Relaxed structures from a DFT study of the 180° domain wall on (010) in polar orthorhombic (Pca21) ZrO2

They can include metastable forms and reference structures, such as a clean host or a free molecule. Learned potentials proposed many of the starting structures, and made any amorphous part.

The unit cell (ZrO2), relaxed in r2SCAN+rVV10:
{"group": "Pca2_1", "cell": {"a": 5.377, "b": 5.162, "c": 5.025}, "sites": [["O", "4a", 0.1354, 0.5646, 0.6401], ["O", "4a", 0.2222, 0.0315, 0.2449], ["Zr", "4a", 0.0298, 0.7647, 0.995]]}

The unit cell (ZrO2), relaxed in LDA:
{"group": "Pca2_1", "cell": {"a": 5.318, "b": 5.116, "c": 4.965}, "sites": [["O", "4a", 0.1342, 0.5679, 0.6378], ["O", "4a", 0.2275, 0.0341, 0.2449], ["Zr", "4a", 0.0307, 0.7659, 0.9974]]}

The unit cell (ZrO2), relaxed in HSE06:
{"group": "Pca2_1", "cell": {"a": 5.373, "b": 5.158, "c": 5.031}, "sites": [["O", "4a", 0.1385, 0.5596, 0.6449], ["O", "4a", 0.2169, 0.027, 0.2439], ["Zr", "4a", 0.0302, 0.7635, 0.9913]]}

The unit cell (ZrO2), relaxed in r2SCAN:
{"group": "Pca2_1", "cell": {"a": 5.392, "b": 5.173, "c": 5.043}, "sites": [["O", "4a", 0.1373, 0.5613, 0.6432], ["O", "4a", 0.2183, 0.0289, 0.2439], ["Zr", "4a", 0.0296, 0.7639, 0.9929]]}

The unit cell (ZrO2), relaxed in PBEsol:
{"group": "Pca2_1", "cell": {"a": 5.362, "b": 5.151, "c": 5.01}, "sites": [["O", "4a", 0.1355, 0.5648, 0.6405], ["O", "4a", 0.223, 0.0317, 0.244], ["Zr", "4a", 0.0303, 0.765, 0.9955]]}
